Relaxed crystal structures

Y2TaS5 (R-3m), relaxed in r2SCAN+rVV10:
{"group": "R-3m", "cell": {"a": 3.779, "c": 45.439}, "sites": [["Y", "6c", 0, 0, 0.2072], ["Ta", "3a", 0, 0, 0], ["S", "3b", 0, 0, 0.5], ["S", "6c", 0, 0, 0.0961], ["S", "6c", 0, 0, 0.3623]]}

Y2TaS5 (Pnma), relaxed in r2SCAN+rVV10:
{"group": "Pnma", "cell": {"a": 11.463, "b": 7.646, "c": 7.124}, "sites": [["Y", "8d", 0.1786, 0.9961, 0.0251], ["Ta", "4c", -0.003, 0.25, 0.5778], ["S", "8d", 0.4096, 0.0321, 0.1558], ["S", "4c", 0.1773, 0.25, 0.3345], ["S", "4c", 0.5019, 0.25, 0.5584], ["S", "4c", 0.292, 0.25, 0.8138]]}

Y2TaS5 (Pnnm), relaxed in r2SCAN+rVV10:
{"group": "Pnnm", "cell": {"a": 11.022, "b": 7.87, "c": 7.334}, "sites": [["Y", "4g", 0.3271, 0.0189, 0], ["Y", "4g", 0.3139, 0.0333, 0.5], ["Ta", "4e", 0, 0, 0.2179], ["S", "4g", 0.0955, 0.1834, 0], ["S", "4g", 0.0803, 0.1606, 0.5], ["S", "8h", 0.1886, 0.8287, 0.2459], ["S", "4f", 0, 0.5, 0.2442]]}

Y2TaS5 (P-3), relaxed in r2SCAN+rVV10:
{"group": "P-3", "cell": {"a": 6.749, "c": 37.608}, "sites": [["Y", "2d", "1/3", "2/3", 0.0078], ["Y", "2c", 0, 0, 0.0756], ["Y", "2d", "2/3", "1/3", 0.0914], ["Y", "2d", "1/3", "2/3", 0.159], ["Y", "2c", 0, 0, 0.1749], ["Y", "2d", "2/3", "1/3", 0.2462], ["Y", "2d", "1/3", "2/3", 0.2569], ["Y", "2c", 0, 0, 0.3194], ["S", "6g", 0.9703, 0.3336, 0.0417], ["S", "6g", 0.6965, -0.0006, 0.125], ["S", "6g", 0.6366, 0.6596, 0.2078], ["S", "6g", 0.3595, 0.3396, 0.292], ["S", "6g", 0.1644, 0.3328, 0.3794], ["S", "2d", "2/3", "1/3", 0.3771], ["Ta", "2c", 0, 0, 0.4211], ["Ta", "6g", 0.5083, 0.0154, 0.4198], ["S", "6g", 0.1685, 0.3379, 0.4602], ["S", "2d", "2/3", "1/3", 0.4621]]}

Y2TaS5 (C2/m), relaxed in r2SCAN+rVV10:
{"group": "C2/m", "cell": {"a": 5.635, "b": 16.42, "c": 33.917, "beta": 93.5}, "sites": [["Y", "4i", 0.2691, 0, 0.0519], ["Y", "8j", 0.2692, 0.3333, 0.0521], ["Y", "4i", 0.8142, 0, 0.1759], ["Y", "8j", 0.8149, 0.3338, 0.1757], ["Y", "4i", 0.3675, 0, 0.2807], ["Y", "8j", 0.3463, 0.3339, 0.2776], ["Y", "4h", 0, 0.1132, 0.5], ["Ta", "4i", 0.4726, 0, 0.3973], ["Ta", "8j", 0.466, 0.199, 0.3961], ["Ta", "8j", 0.4666, 0.3995, 0.3971], ["S", "4i", 0.7613, 0, 0.0308], ["S", "8j", 0.7614, 0.3333, 0.0308], ["S", "8j", 0.0426, 0.0828, 0.1154], ["S", "8j", 0.0426, 0.2499, 0.1153], ["S", "8j", 0.0423, 0.4172, 0.1154], ["S", "4i", 0.3228, 0, 0.2005], ["S", "8j", 0.3237, 0.3333, 0.199], ["S", "4i", 0.8487, 0, 0.2635], ["S", "8j", 0.8458, 0.3333, 0.2631], ["S", "4i", 0.1218, 0, 0.3514], ["S", "8j", 0.1123, 0.2011, 0.3497], ["S", "8j", 0.118, 0.4002, 0.3492], ["S", "4i", 0.1525, 0, 0.4455], ["S", "8j", 0.1554, 0.2036, 0.4432], ["S", "8j", 0.145, 0.3999, 0.4441]]}

Y2TaS5 (P-1), relaxed in r2SCAN+rVV10:
{"group": "P-1", "cell": {"a": 5.515, "b": 8.859, "c": 40.693, "alpha": 90.12, "beta": 93.39, "gamma": 71.85}, "sites": [["Y", "2i", 0.2734, 0.4848, 0.0361], ["Y", "2i", 0.598, 0.8328, 0.0332], ["Y", "2i", 0.1449, 0.8022, 0.1055], ["Y", "2i", 0.4694, 0.1503, 0.1025], ["Y", "2i", 1.0162, 0.1199, 0.1748], ["Y", "2i", 0.3401, 0.468, 0.1716], ["Y", "2i", 0.8859, 0.4389, 0.2437], ["Y", "2i", 0.2116, 0.7859, 0.2413], ["Y", "2i", 0.7614, 0.75, 0.3131], ["Y", "2i", 1.0849, 0.11, 0.3099], ["Ta", "2i", 0.9476, 0.008, 0.4241], ["Ta", "2i", 0.7525, 0.4053, 0.425], ["Ta", "2i", 0.5484, 0.8058, 0.4238], ["Ta", "2i", 0.3528, 0.2093, 0.4245], ["Ta", "2i", 0.1558, 0.6042, 0.4247], ["S", "2i", 0.4357, 0.1588, 0.0347], ["S", "2i", 0.7572, 0.5122, 0.0305], ["S", "2i", 0.1141, 0.8056, 0.0389], ["S", "2i", 0.3068, 0.4763, 0.1038], ["S", "2i", 0.6287, 0.8296, 0.0998], ["S", "2i", 0.9858, 0.1227, 0.1083], ["S", "2i", 0.1783, 0.7943, 0.1735], ["S", "2i", 0.5001, 0.1469, 0.1692], ["S", "2i", 0.8562, 0.44, 0.1767], ["S", "2i", 1.0524, 0.1109, 0.2432], ["S", "2i", 0.3692, 0.4671, 0.2379], ["S", "2i", 0.7272, 0.7616, 0.2473], ["S", "2i", 0.9087, 0.4268, 0.3091], ["S", "2i", 0.242, 0.7847, 0.3084], ["S", "2i", 0.6048, 0.0692, 0.3161], ["S", "2i", 0.265, 0.0138, 0.385], ["S", "2i", 0.0704, 0.4094, 0.3866], ["S", "2i", 0.871, 0.8066, 0.3851], ["S", "2i", 0.6693, 0.2112, 0.3859], ["S", "2i", 0.4725, 0.6076, 0.3857], ["S", "2i", 0.3062, 0.0026, 0.4622], ["S", "2i", 0.1089, 0.4024, 0.4638], ["S", "2i", 0.9046, 0.8028, 0.4624], ["S", "2i", 0.709, 0.201, 0.4637], ["S", "2i", 0.5075, 0.6051, 0.4632]]}

Y2TaS5 (P21/m), relaxed in r2SCAN+rVV10:
{"group": "P2_1/m", "cell": {"a": 5.754, "b": 10.63, "c": 10.768, "beta": 96.03}, "sites": [["Ta", "4f", 0.2797, 0.0738, -0.0024], ["S", "2e", 0.9341, 0.75, 0.1233], ["S", "4f", 0.944, 0.0816, 0.1353], ["S", "2e", 0.4478, 0.25, 0.1225], ["S", "4f", 0.4276, 0.912, 0.1429], ["Y", "2e", 0.7599, 0.25, 0.3291], ["Y", "2e", 0.6932, 0.75, 0.3251], ["Y", "4f", 0.2201, -0.0024, 0.3432], ["S", "2e", 0.2417, 0.25, 0.4022], ["S", "2e", 0.2192, 0.75, 0.4071], ["S", "4f", 0.7316, 0.0008, 0.3982]]}

Y2TaS5 (P-1), relaxed in r2SCAN+rVV10:
{"group": "P-1", "cell": {"a": 6.736, "b": 6.734, "c": 38.071, "alpha": 94.48, "beta": 88.16, "gamma": 119.65}, "sites": [["Y", "2i", 0.3375, 0.6815, -0.0002], ["Y", "2i", -0.0117, 0.7117, 0.0842], ["Y", "2i", 0.3306, 0.3736, 0.0842], ["Y", "2i", 0.3409, 0.075, 0.1684], ["Y", "2i", -0.007, 0.4044, 0.1686], ["Y", "2i", 0.0061, 0.1144, 0.2584], ["Y", "2i", 0.3368, 0.7794, 0.2583], ["Y", "2i", 0.6709, 0.448, 0.2581], ["Ta", "2i", -0.003, -0.0337, 0.4199], ["Ta", "2i", 0.497, -0.0338, 0.4199], ["Ta", "2i", -0.004, 0.4644, 0.4197], ["Ta", "2i", 0.4957, 0.4636, 0.4199], ["S", "2i", 0.3234, 0.0203, 0.0416], ["S", "2i", 0.0143, 0.3836, 0.0422], ["S", "2i", 0.6513, 0.6615, 0.0416], ["S", "2i", 0.0202, 0.0695, 0.1265], ["S", "2i", 0.3044, 0.7103, 0.1262], ["S", "2i", 0.6639, 0.3921, 0.1264], ["S", "2i", 0.6695, 0.1011, 0.2105], ["S", "2i", 0.0158, 0.7613, 0.2106], ["S", "2i", 0.3217, 0.4127, 0.2106], ["S", "2i", 0.3423, 0.1312, 0.2926], ["S", "2i", 0.0054, 0.4634, 0.2926], ["S", "2i", 0.6739, 0.7979, 0.2918], ["S", "2i", 0.1599, 0.2776, 0.3789], ["S", "2i", 0.6601, 0.7765, 0.3796], ["S", "2i", 0.1608, 0.778, 0.3792], ["S", "2i", 0.6607, 0.2772, 0.3789], ["S", "2i", 0.1642, 0.3156, 0.4606], ["S", "2i", 0.6641, 0.8146, 0.4604], ["S", "2i", 0.1642, 0.8148, 0.4603], ["S", "2i", 0.6647, 0.3156, 0.4606]]}

Y2TaS5 (P-3), relaxed in r2SCAN+rVV10:
{"group": "P-3", "cell": {"a": 6.813, "c": 37.186}, "sites": [["Y", "2d", "1/3", "2/3", 0.0087], ["Y", "2c", 0, 0, 0.074], ["Y", "2d", "2/3", "1/3", 0.0922], ["Y", "2d", "1/3", "2/3", 0.1636], ["Y", "2c", 0, 0, 0.1705], ["Y", "6g", 0.6648, -0.0013, 0.2583], ["S", "6g", 0.9668, 0.3323, 0.0416], ["S", "6g", 0.684, -0.0143, 0.1239], ["S", "6g", 0.6596, 0.6756, 0.2099], ["S", "2c", 0, 0, 0.2924], ["S", "2d", "1/3", "2/3", 0.2933], ["S", "2d", "2/3", "1/3", 0.2917], ["S", "6g", 0.1664, 0.3331, 0.3798], ["S", "2d", "2/3", "1/3", 0.3805], ["Ta", "2c", 0, 0, 0.4204], ["Ta", "6g", 0.4998, -0.0007, 0.4204], ["S", "6g", 0.3332, 0.1665, 0.4607], ["S", "2d", "1/3", "2/3", 0.4608]]}

Y2TaS5 (P-1), relaxed in r2SCAN+rVV10:
{"group": "P-1", "cell": {"a": 5.785, "b": 10.661, "c": 10.922, "alpha": 80.19, "beta": 95.97, "gamma": 89.56}, "sites": [["Ta", "2i", 0.2156, 0.0712, -0.0062], ["Ta", "2i", 0.2933, 0.4236, 0.0079], ["S", "2i", 0.9229, 0.7285, 0.1335], ["S", "2i", 0.9315, 0.0752, 0.1363], ["S", "2i", 0.9473, 0.4148, 0.1396], ["S", "2i", 0.4324, 0.2234, 0.1332], ["S", "2i", 0.4362, 0.9056, 0.137], ["S", "2i", 0.4283, 0.5714, 0.1356], ["Y", "2i", 0.7273, 0.2774, 0.3323], ["Y", "2i", 0.7138, 0.7773, 0.3394], ["Y", "2i", 0.256, 0.0308, 0.3346], ["Y", "2i", 0.1825, 0.53, 0.3337], ["S", "2i", 0.2326, 0.2677, 0.401], ["S", "2i", 0.2275, 0.7687, 0.4011], ["S", "2i", 0.7337, 0.0166, 0.4047], ["S", "2i", 0.7287, 0.5153, 0.4043]]}

Y2TaS5 (P-1), relaxed in r2SCAN+rVV10:
{"group": "P-1", "cell": {"a": 6.844, "b": 7.997, "c": 13.171, "alpha": 97.44, "beta": 102.99, "gamma": 92.42}, "sites": [["Y", "2i", 0.0089, 0.4514, 0.345], ["Y", "2i", 0.0773, 0.7468, 0.9629], ["Y", "2i", 0.4545, 0.2522, 0.5414], ["Y", "2i", 0.479, 0.5489, 0.1562], ["Ta", "2i", 0.202, -0.0007, 0.2496], ["Ta", "2i", 0.2307, 1.0005, 0.7486], ["S", "2i", 0.0569, 0.1086, 0.3964], ["S", "2i", 0.0873, 0.0658, 0.8972], ["S", "2i", 0.2229, 0.2789, 0.6917], ["S", "2i", 0.228, 0.4482, 0.9709], ["S", "2i", 0.2349, 0.697, 0.2837], ["S", "2i", 0.2375, 0.29, 0.2118], ["S", "2i", 0.2736, 0.546, 0.5272], ["S", "2i", 0.2931, 0.7252, 0.8055], ["S", "2i", 0.4239, 0.8917, 0.1224], ["S", "2i", 0.4574, 0.9466, 0.6227]]}
